Relaxed structures: P63/mmc MoSe2(0001) on P-4m2 InGaAs2(112) [zincblende (110)]

10 cells of MoSe2(0001) on 2 of InGaAs2(112), with [1-100] along [1-10]; the film is strained by +1.8% and +0.6% in the plane and −0.4% along its normal. The learned potential PET-MAD placed the film on the substrate, for up to three pairs of terminations. DFT then relaxed up to 6 Å on each side of the interface, with the rest of the substrate held and the rest of the film rigid, and the same atoms of each slab alone.

The interface (44 As, 22 Ga, 22 In, 40 Mo and 80 Se atoms), relaxed in r2SCAN+rVV10:
208
Lattice="5.8388 0 0 0 16.6428 0 0 0 60.48" pbc="T T F"
As 4.31 1.678 6.566
As 4.31 9.999 6.566
As 4.081 6.077 6.727
As 4.081 14.399 6.727
In 5.426 3.92 7.306
In 5.426 12.241 7.306
Ga 5.42 8.002 7.371
Ga 5.42 16.324 7.371
In 2.943 1.801 8.841
In 2.943 10.122 8.841
Ga 2.927 5.968 8.917
As 1.466 7.96 8.907
Ga 2.927 14.289 8.917
As 1.466 16.282 8.907
As 1.476 3.971 9.076
As 1.476 12.292 9.076
As 4.37 5.916 10.958
As 4.37 14.237 10.958
As 4.333 1.921 11.1
Ga 5.822 3.903 11.071
In 5.821 8.094 11.076
As 4.333 10.242 11.1
Ga 5.822 12.225 11.071
In 5.821 16.416 11.076
As 1.46 3.852 13.047
As 1.46 12.174 13.047
Ga 2.919 1.857 13.131
In 2.919 6.018 13.131
Ga 2.919 10.178 13.131
In 2.919 14.339 13.131
As 1.46 8.183 13.214
As 1.46 16.505 13.214
As 4.379 1.804 15.127
As 4.379 10.125 15.127
In 0 3.969 15.211
Ga 0 8.13 15.211
In 0 12.291 15.211
Ga 0 16.451 15.211
As 4.379 6.135 15.295
As 4.379 14.456 15.295
As 1.46 8.077 17.207
As 1.46 16.398 17.207
In 2.919 1.921 17.291
Ga 2.919 6.082 17.291
In 2.919 10.242 17.291
Ga 2.919 14.403 17.291
As 1.46 4.086 17.375
As 1.46 12.408 17.375
As 4.379 6.028 19.287
As 4.379 14.35 19.287
Ga 0 4.033 19.371
In 0 8.194 19.371
Ga 0 12.354 19.371
In 0 16.515 19.371
As 4.379 2.038 19.455
As 4.379 10.359 19.455
As 1.46 3.98 21.367
As 1.46 12.301 21.367
Ga 2.919 1.985 21.451
In 2.919 6.145 21.451
As 1.46 8.311 21.535
Ga 2.919 10.306 21.451
In 2.919 14.467 21.451
As 1.46 16.632 21.535
As 4.34 1.918 23.474
In 5.819 4.073 23.508
Ga 5.83 8.261 23.519
As 4.335 10.236 23.477
In 5.818 12.388 23.505
Ga 5.832 16.585 23.512
As 4.377 6.257 23.618
As 4.385 14.578 23.611
As 1.454 8.181 25.533
As 1.471 16.508 25.513
Ga 2.937 6.211 25.647
As 1.494 12.528 25.649
Ga 2.945 14.528 25.634
In 2.945 2.027 25.719
As 1.485 4.204 25.661
In 2.939 10.337 25.723
Ga 5.441 4.154 27.185
Ga 5.447 12.496 27.165
In 5.449 16.561 27.321
In 5.436 8.235 27.36
As 4.079 6.056 27.833
As 4.089 14.402 27.819
As 4.307 2.163 27.983
As 4.323 10.509 27.962
Se 2.776 0.224 31.023
Se 5.718 1.889 31.047
Se 2.771 3.56 31.029
Se 5.702 5.212 31.029
Se 2.753 6.892 31.04
Se 5.691 8.541 31.029
Se 2.745 10.207 31.045
Se 5.694 11.881 31.032
Se 2.759 13.529 31.038
Se 5.707 15.209 31.03
Mo 4.72 0.226 32.669
Mo 1.812 1.891 32.683
Mo 4.716 3.554 32.669
Mo 1.797 5.218 32.683
Mo 4.704 6.878 32.666
Mo 1.786 8.546 32.694
Mo 4.699 10.212 32.664
Mo 1.789 11.874 32.692
Mo 4.708 13.542 32.667
Mo 1.803 15.204 32.679
Se 2.785 0.223 34.32
Se 5.698 1.89 34.316
Se 2.782 3.556 34.323
Se 5.687 5.218 34.314
Se 2.772 6.88 34.327
Se 5.672 8.546 34.313
Se 2.77 10.21 34.33
Se 5.676 11.876 34.315
Se 2.775 13.541 34.324
Se 5.693 15.204 34.313
Se 4.703 0.223 37.538
Se 1.783 1.888 37.538
Se 4.703 3.552 37.538
Se 1.783 5.216 37.538
Se 4.703 6.88 37.538
Se 1.783 8.545 37.538
Se 4.703 10.209 37.538
Se 1.783 11.873 37.538
Se 4.703 13.537 37.538
Se 1.783 15.202 37.538
Mo 2.76 0.223 39.185
Mo 5.679 1.887 39.185
Mo 2.76 3.552 39.185
Mo 5.679 5.216 39.185
Mo 2.76 6.88 39.185
Mo 5.679 8.545 39.185
Mo 2.76 10.209 39.185
Mo 5.679 11.873 39.185
Mo 2.76 13.537 39.185
Mo 5.679 15.202 39.185
Se 4.702 0.224 40.832
Se 1.782 1.888 40.832
Se 4.702 3.552 40.832
Se 1.782 5.216 40.832
Se 4.702 6.881 40.832
Se 1.782 8.545 40.832
Se 4.702 10.209 40.832
Se 1.782 11.873 40.832
Se 4.702 13.538 40.832
Se 1.782 15.202 40.832
Se 2.76 0.224 44.072
Se 5.68 1.888 44.072
Se 2.76 3.552 44.072
Se 5.68 5.216 44.072
Se 2.76 6.881 44.072
Se 5.68 8.545 44.072
Se 2.76 10.209 44.072
Se 5.68 11.873 44.072
Se 2.76 13.538 44.072
Se 5.68 15.202 44.072
Mo 4.703 0.223 45.718
Mo 1.783 1.887 45.718
Mo 4.703 3.552 45.718
Mo 1.783 5.216 45.718
Mo 4.703 6.88 45.718
Mo 1.783 8.544 45.718
Mo 4.703 10.209 45.718
Mo 1.783 11.873 45.718
Mo 4.703 13.537 45.718
Mo 1.783 15.201 45.718
Se 2.761 0.222 47.365
Se 5.68 1.886 47.365
Se 2.761 3.551 47.365
Se 5.68 5.215 47.365
Se 2.761 6.879 47.365
Se 5.68 8.543 47.365
Se 2.761 10.208 47.365
Se 5.68 11.872 47.365
Se 2.761 13.536 47.365
Se 5.68 15.201 47.365
Se 4.699 0.224 50.64
Se 1.78 1.888 50.64
Se 4.699 3.553 50.64
Se 1.78 5.217 50.64
Se 4.699 6.881 50.64
Se 1.78 8.545 50.64
Se 4.699 10.21 50.64
Se 1.78 11.874 50.64
Se 4.699 13.538 50.64
Se 1.78 15.203 50.64
Mo 2.757 0.225 52.276
Mo 5.676 1.889 52.276
Mo 2.757 3.553 52.276
Mo 5.676 5.218 52.276
Mo 2.757 6.882 52.276
Mo 5.676 8.546 52.276
Mo 2.757 10.211 52.276
Mo 5.676 11.875 52.276
Mo 2.757 13.539 52.276
Mo 5.676 15.203 52.276
Se 4.7 0.226 53.918
Se 1.78 1.89 53.918
Se 4.7 3.554 53.918
Se 1.78 5.218 53.918
Se 4.7 6.883 53.918
Se 1.78 8.547 53.918
Se 4.7 10.211 53.918
Se 1.78 11.876 53.918
Se 4.7 13.54 53.918
Se 1.78 15.204 53.918

The strained slab of P63/mmc MoSe2(0001) alone (40 Mo and 80 Se atoms), relaxed in r2SCAN+rVV10:
120
Lattice="5.8388 0 0 0 16.6428 0 0 0 36" pbc="T T F"
Se 2.761 0.234 6.549
Se 5.68 1.899 6.549
Se 2.76 3.563 6.549
Se 5.68 5.227 6.549
Se 2.76 6.891 6.549
Se 5.68 8.556 6.549
Se 2.76 10.22 6.549
Se 5.68 11.884 6.55
Se 2.76 13.548 6.55
Se 5.68 15.213 6.55
Mo 4.703 0.234 8.191
Mo 1.783 1.898 8.191
Mo 4.702 3.563 8.191
Mo 1.783 5.227 8.191
Mo 4.702 6.891 8.191
Mo 1.783 8.555 8.191
Mo 4.702 10.22 8.191
Mo 1.783 11.884 8.192
Mo 4.703 13.548 8.191
Mo 1.783 15.213 8.191
Se 2.761 0.234 9.836
Se 5.68 1.898 9.836
Se 2.761 3.563 9.836
Se 5.68 5.227 9.836
Se 2.76 6.891 9.836
Se 5.68 8.555 9.836
Se 2.76 10.219 9.836
Se 5.68 11.884 9.836
Se 2.761 13.548 9.836
Se 5.68 15.212 9.836
Se 4.691 0.23 13.093
Se 1.772 1.895 13.093
Se 4.691 3.559 13.093
Se 1.772 5.223 13.093
Se 4.691 6.887 13.093
Se 1.772 8.552 13.093
Se 4.691 10.216 13.093
Se 1.772 11.88 13.093
Se 4.691 13.544 13.093
Se 1.772 15.209 13.093
Mo 2.748 0.23 14.74
Mo 5.668 1.895 14.74
Mo 2.748 3.559 14.74
Mo 5.668 5.223 14.74
Mo 2.748 6.887 14.74
Mo 5.668 8.552 14.74
Mo 2.748 10.216 14.74
Mo 5.668 11.88 14.74
Mo 2.748 13.544 14.74
Mo 5.668 15.209 14.74
Se 4.69 0.231 16.387
Se 1.77 1.895 16.387
Se 4.69 3.559 16.387
Se 1.77 5.223 16.387
Se 4.69 6.888 16.387
Se 1.77 8.552 16.387
Se 4.69 10.216 16.387
Se 1.77 11.88 16.387
Se 4.69 13.545 16.387
Se 1.77 15.209 16.387
Se 2.748 0.231 19.627
Se 5.668 1.895 19.627
Se 2.748 3.559 19.627
Se 5.668 5.223 19.627
Se 2.748 6.888 19.627
Se 5.668 8.552 19.627
Se 2.748 10.216 19.627
Se 5.668 11.88 19.627
Se 2.748 13.545 19.627
Se 5.668 15.209 19.627
Mo 4.691 0.23 21.273
Mo 1.771 1.894 21.273
Mo 4.691 3.559 21.273
Mo 1.771 5.223 21.273
Mo 4.691 6.887 21.273
Mo 1.771 8.551 21.273
Mo 4.691 10.216 21.273
Mo 1.771 11.88 21.273
Mo 4.691 13.544 21.273
Mo 1.771 15.209 21.273
Se 2.749 0.229 22.92
Se 5.668 1.893 22.92
Se 2.749 3.558 22.92
Se 5.668 5.222 22.92
Se 2.749 6.886 22.92
Se 5.668 8.55 22.92
Se 2.749 10.215 22.92
Se 5.668 11.879 22.92
Se 2.749 13.543 22.92
Se 5.668 15.208 22.92
Se 4.687 0.231 26.194
Se 1.768 1.895 26.194
Se 4.687 3.56 26.194
Se 1.768 5.224 26.194
Se 4.687 6.888 26.194
Se 1.768 8.552 26.194
Se 4.687 10.217 26.194
Se 1.768 11.881 26.194
Se 4.687 13.545 26.194
Se 1.768 15.21 26.194
Mo 2.745 0.232 27.831
Mo 5.665 1.896 27.831
Mo 2.745 3.56 27.831
Mo 5.665 5.225 27.831
Mo 2.745 6.889 27.831
Mo 5.665 8.553 27.831
Mo 2.745 10.218 27.831
Mo 5.665 11.882 27.831
Mo 2.745 13.546 27.831
Mo 5.665 15.21 27.831
Se 4.688 0.233 29.472
Se 1.768 1.897 29.472
Se 4.688 3.561 29.472
Se 1.768 5.225 29.472
Se 4.688 6.89 29.472
Se 1.768 8.554 29.472
Se 4.688 10.218 29.472
Se 1.768 11.883 29.472
Se 4.688 13.547 29.472
Se 1.768 15.211 29.472
